Relaxed structures: Fm-3m LaMg3(100) on Pm-3m Po(100)

2 cells of LaMg3(100) on 5 of Po(100), with [010] along [012]; the film is strained by −0.8% and −0.8% in the plane and +0.9% along its normal. The learned potential PET-MAD placed the film on the substrate, for up to three pairs of terminations. DFT then relaxed up to 6 Å on each side of the interface, with the rest of the substrate held and the rest of the film rigid, and the same atoms of each slab alone.

The interface (8 La, 24 Mg and 20 Po atoms), relaxed in r2SCAN+rVV10:
52
Lattice="3.3151 6.6302 0 -6.6302 3.3151 0 0 0 40.32" pbc="T T F"
Po -3.326 3.278 7.087
Po -0.011 3.278 7.087
Po -3.326 6.593 7.087
Po -0.011 6.593 7.087
Po -3.326 9.908 7.087
Po -3.31 3.299 10.523
Po 0.005 3.299 10.523
Po -3.31 6.614 10.523
Po 0.005 6.614 10.523
Po -3.31 9.929 10.523
Po -3.343 3.314 13.725
Po -3.37 6.623 13.709
Po 3.258 6.641 13.748
Po -0.017 3.32 13.815
Po -0.027 6.625 13.753
Po -1.561 8.614 16.484
Po -1.859 2.389 17.535
Po -1.923 5.668 17.483
Po 1.225 2.536 17.676
Po 2.553 5.77 18.845
La -4.413 3.325 19.452
La -0.115 4.56 19.932
Mg -3.167 6.523 20.226
Mg -1.581 1.444 20.432
Mg 2.772 5.66 21.897
Mg 1.022 2.129 22.002
Mg -0.79 7.412 21.979
Mg -2.527 3.948 22.097
Mg 0.12 4.802 23.809
La -1.554 1.499 23.881
La -3.204 6.455 23.878
Mg -4.868 3.134 23.987
Mg 0.938 2.316 25.738
Mg -2.377 3.974 25.738
Mg 2.595 5.631 25.738
Mg -0.72 7.289 25.738
Mg -1.549 1.487 27.622
La -4.864 3.145 27.622
La 0.109 4.802 27.622
Mg -3.206 6.46 27.622
Mg 0.949 2.318 29.455
Mg -2.376 3.978 29.454
Mg 2.597 5.635 29.454
Mg -0.709 7.29 29.455
La -1.542 1.492 31.313
Mg -4.86 3.143 31.333
Mg 0.113 4.8 31.333
La -3.2 6.465 31.313
Mg 0.941 2.316 33.302
Mg -2.371 3.974 33.303
Mg 2.602 5.632 33.303
Mg -0.717 7.289 33.302

The strained slab of Fm-3m LaMg3(100) alone (8 La and 24 Mg atoms), relaxed in r2SCAN+rVV10:
32
Lattice="3.3151 6.6302 0 -6.6302 3.3151 0 0 0 26.88" pbc="T T F"
La -4.909 3.171 6.796
La 0.064 4.829 6.797
Mg -1.594 1.513 7.075
Mg -3.25 6.486 7.077
Mg 0.892 2.342 8.745
Mg -2.422 3.999 8.745
Mg 2.55 5.659 8.745
Mg -0.764 7.316 8.745
Mg -4.908 3.171 10.578
Mg 0.064 4.829 10.578
La -1.593 1.514 10.662
La -3.251 6.486 10.66
Mg 0.893 2.342 12.485
Mg -2.422 4 12.485
Mg 2.551 5.657 12.485
Mg -0.765 7.315 12.485
Mg -1.593 1.513 14.369
La -4.908 3.171 14.369
La 0.064 4.829 14.369
Mg -3.251 6.486 14.369
Mg 0.904 2.344 16.202
Mg -2.42 4.004 16.201
Mg 2.552 5.661 16.201
Mg -0.753 7.317 16.202
La -1.587 1.519 18.059
Mg -4.905 3.169 18.079
Mg 0.068 4.827 18.079
La -3.245 6.491 18.059
Mg 0.896 2.342 20.048
Mg -2.415 4.001 20.049
Mg 2.557 5.658 20.049
Mg -0.762 7.315 20.048

The interface (8 La, 24 Mg and 20 Po atoms), relaxed in r2SCAN+rVV10:
52
Lattice="3.3151 6.6302 0 -6.6302 3.3151 0 0 0 40.32" pbc="T T F"
Po -3.326 3.278 7.081
Po -0.011 3.278 7.081
Po -3.326 6.593 7.081
Po -0.011 6.593 7.081
Po -3.326 9.908 7.081
Po -3.31 3.299 10.517
Po 0.005 3.299 10.517
Po -3.31 6.614 10.517
Po 0.005 6.614 10.517
Po -3.31 9.929 10.517
Po -6.592 3.322 13.71
Po 0.003 3.325 13.729
Po -3.275 6.611 13.727
Po 0.041 6.632 13.698
Po -3.289 3.326 13.807
Po 0.756 3.537 17.199
Po -6.105 3.808 17.18
Po 0.486 6.878 17.194
Po -2.56 7.111 17.204
Po -2.704 3.654 18.701
Mg -1.447 1.026 19.693
Mg -0.071 4.892 19.692
Mg -3.91 6.294 19.715
Mg -2.031 9.061 19.708
La -2.71 3.645 21.884
Mg 0.601 1.992 22.103
Mg -1.07 6.962 22.103
La 2.257 5.315 22.169
Mg -1.909 1.217 23.979
Mg -5.151 2.84 23.976
Mg -0.288 4.463 23.975
Mg -3.532 6.08 23.972
La 0.593 1.993 25.822
Mg -2.722 3.651 25.822
Mg 2.251 5.309 25.822
La -1.065 6.966 25.822
Mg -1.893 1.165 27.706
Mg -5.208 2.822 27.706
Mg -0.236 4.48 27.706
Mg -3.551 6.137 27.706
La -2.724 3.652 29.526
La 2.248 5.31 29.526
Mg 0.593 1.992 29.578
Mg -1.064 6.965 29.578
Mg -1.894 1.164 31.417
Mg -5.208 2.826 31.416
Mg -0.235 4.483 31.416
Mg -3.551 6.136 31.417
Mg -2.718 3.649 33.094
Mg 2.255 5.307 33.094
La 0.591 1.995 33.365
La -1.066 6.968 33.365

The strained slab of Fm-3m LaMg3(100) alone (8 La and 24 Mg atoms), relaxed in r2SCAN+rVV10:
32
Lattice="3.3151 6.6302 0 -6.6302 3.3151 0 0 0 26.88" pbc="T T F"
Mg -1.92 1.136 6.901
Mg -5.244 2.791 6.901
Mg -0.265 4.451 6.901
Mg -3.58 6.115 6.901
Mg 0.563 1.966 8.824
Mg -1.094 6.938 8.824
La -2.753 3.624 8.921
La 2.22 5.281 8.925
Mg -1.924 1.14 10.699
Mg -5.238 2.795 10.699
Mg -0.268 4.452 10.699
Mg -3.581 6.109 10.699
La 0.563 1.966 12.509
Mg -2.752 3.624 12.509
Mg 2.22 5.281 12.509
La -1.095 6.939 12.509
Mg -1.924 1.137 14.393
Mg -5.239 2.795 14.393
Mg -0.266 4.453 14.393
Mg -3.581 6.11 14.393
La -2.755 3.625 16.213
La 2.218 5.282 16.213
Mg 0.563 1.965 16.265
Mg -1.094 6.938 16.265
Mg -1.924 1.137 18.104
Mg -5.238 2.799 18.104
Mg -0.265 4.456 18.104
Mg -3.581 6.109 18.104
Mg -2.748 3.622 19.781
Mg 2.224 5.279 19.781
La 0.561 1.968 20.053
La -1.096 6.94 20.053
